Relaxed crystal structures

NaPb2BiSe4 (C2/m), relaxed in r2SCAN+rVV10:
{"group": "C2/m", "cell": {"a": 14.232, "b": 4.247, "c": 7.488, "beta": 100.98}, "sites": [["Na", "2a", 0, 0, 0], ["Bi", "2d", 0, 0.5, 0.5], ["Pb", "4i", 0.2437, 0, 0.7534], ["Se", "4i", 0.1176, 0, 0.3795], ["Se", "4i", 0.3785, 0, 0.1349]]}

KPb2BiSe4 (C2/m), relaxed in r2SCAN+rVV10:
{"group": "C2/m", "cell": {"a": 14.346, "b": 4.285, "c": 7.933, "beta": 103.3}, "sites": [["K", "2a", 0, 0, 0], ["Bi", "2d", 0, 0.5, 0.5], ["Pb", "4i", 0.2464, 0, 0.749], ["Se", "4i", 0.1189, 0, 0.399], ["Se", "4i", 0.37, 0, 0.1525]]}

KPb2BiSe2S2 (C2/m), relaxed in r2SCAN+rVV10:
{"group": "C2/m", "cell": {"a": 14.134, "b": 4.209, "c": 7.798, "beta": 103.32}, "sites": [["K", "2a", 0, 0, 0], ["Bi", "2d", 0, 0.5, 0.5], ["Pb", "4i", 0.2429, 0, 0.759], ["Se", "4i", 0.1221, 0, 0.3986], ["S", "4i", 0.3732, 0, 0.1581]]}

Ba6Pb7HgSe14 (R-3), relaxed in r2SCAN+rVV10:
{"group": "R-3", "cell": {"a": 11.833, "c": 21.934}, "sites": [["Hg", "3a", 0, 0, 0], ["Ba", "18f", 0.2804, 0.858, -0.0001], ["Pb", "3b", 0, 0, 0.5], ["Pb", "18f", 0.2851, 0.8534, 0.5015], ["Se", "6c", 0, 0, 0.247], ["Se", "18f", 0.2848, 0.8571, 0.2457], ["Se", "18f", 0.4502, 0.2932, 0.2483]]}

KPb2BiSe4 (R-3m), relaxed in r2SCAN:
{"group": "R-3m", "cell": {"a": 4.302, "c": 45.681}, "sites": [["K", "3a", 0, 0, 0], ["Bi", "3b", 0, 0, 0.5], ["Pb", "6c", 0, 0, 0.2514], ["Se", "6c", 0, 0, 0.1307], ["Se", "6c", 0, 0, 0.3813]]}

KPb2BiSe2S2 (R-3m), relaxed in r2SCAN+rVV10:
{"group": "R-3m", "cell": {"a": 4.198, "c": 44.564}, "sites": [["K", "3a", 0, 0, 0], ["Bi", "3b", 0, 0, 0.5], ["Pb", "6c", 0, 0, 0.2544], ["Se", "6c", 0, 0, 0.129], ["S", "6c", 0, 0, 0.3797]]}

NaPb2BiSe2S2 (R-3m), relaxed in r2SCAN+rVV10:
{"group": "R-3m", "cell": {"a": 4.156, "c": 42.746}, "sites": [["Na", "3a", 0, 0, 0], ["Bi", "3b", 0, 0, 0.5], ["Pb", "6c", 0, 0, 0.2589], ["Se", "6c", 0, 0, 0.1269], ["S", "6c", 0, 0, 0.3732]]}

CsPb2BiSe2S2 (R-3m), relaxed in r2SCAN+rVV10:
{"group": "R-3m", "cell": {"a": 4.226, "c": 46.648}, "sites": [["Cs", "3a", 0, 0, 0], ["Bi", "3b", 0, 0, 0.5], ["Pb", "6c", 0, 0, 0.25], ["Se", "6c", 0, 0, 0.1309], ["S", "6c", 0, 0, 0.386]]}

KNaPb4Bi2Se4S4 (P2/m), relaxed in r2SCAN:
{"group": "P2/m", "cell": {"a": 7.285, "b": 4.204, "c": 14.895, "beta": 99.3}, "sites": [["Na", "1a", 0, 0, 0], ["K", "1e", 0.5, 0.5, 0], ["S", "2m", 0.3727, 0, 0.1342], ["S", "2n", 0.8849, 0.5, 0.1289], ["Pb", "2m", 0.7456, 0, 0.2283], ["Pb", "2n", 0.2436, 0.5, 0.2328], ["Se", "2m", 0.128, 0, 0.3858], ["Se", "2n", 0.6297, 0.5, 0.385], ["Bi", "1g", 0.5, 0, 0.5], ["Bi", "1f", 0, 0.5, 0.5]]}

KPb2BiSe2S2 (R-3m), relaxed in r2SCAN:
{"group": "R-3m", "cell": {"a": 4.224, "c": 44.924}, "sites": [["K", "3a", 0, 0, 0], ["Bi", "3b", 0, 0, 0.5], ["Pb", "6c", 0, 0, 0.2545], ["Se", "6c", 0, 0, 0.1294], ["S", "6c", 0, 0, 0.3801]]}

RbPb2BiSe4 (R-3m), relaxed in r2SCAN:
{"group": "R-3m", "cell": {"a": 4.318, "c": 46.594}, "sites": [["Rb", "3a", 0, 0, 0], ["Bi", "3b", 0, 0, 0.5], ["Pb", "6c", 0, 0, 0.2494], ["Se", "6c", 0, 0, 0.1316], ["Se", "6c", 0, 0, 0.3841]]}

RbPb2BiSe4 (R-3m), relaxed in r2SCAN+rVV10:
{"group": "R-3m", "cell": {"a": 4.288, "c": 46.22}, "sites": [["Rb", "3a", 0, 0, 0], ["Bi", "3b", 0, 0, 0.5], ["Pb", "6c", 0, 0, 0.2493], ["Se", "6c", 0, 0, 0.1313], ["Se", "6c", 0, 0, 0.3839]]}

RbPb2BiSe4 (R3m), relaxed in r2SCAN+rVV10:
{"group": "R3m", "cell": {"a": 4.295, "c": 46.02}, "sites": [["Rb", "3a", 0, 0, 0], ["Bi", "3a", 0, 0, 0.7538], ["Pb", "3a", 0, 0, 0.5028], ["Pb", "3a", 0, 0, 0.2501], ["Se", "3a", 0, 0, 0.3854], ["Se", "3a", 0, 0, 0.123], ["Se", "3a", 0, 0, 0.87], ["Se", "3a", 0, 0, 0.6172]]}

RbPb2BiSe4 (Pmm2), relaxed in r2SCAN+rVV10:
{"group": "Pmm2", "cell": {"a": 4.241, "b": 4.457, "c": 12.861}, "sites": [["Bi", "1a", 0, 0, 0], ["Se", "1d", 0.5, 0.5, -0.0334], ["Se", "1a", 0, 0, 0.1965], ["Rb", "1d", 0.5, 0.5, 0.2765], ["Se", "1b", 0, 0.5, 0.5118], ["Pb", "1c", 0.5, 0, 0.5114], ["Se", "1c", 0.5, 0, 0.7235], ["Pb", "1b", 0, 0.5, 0.739]]}
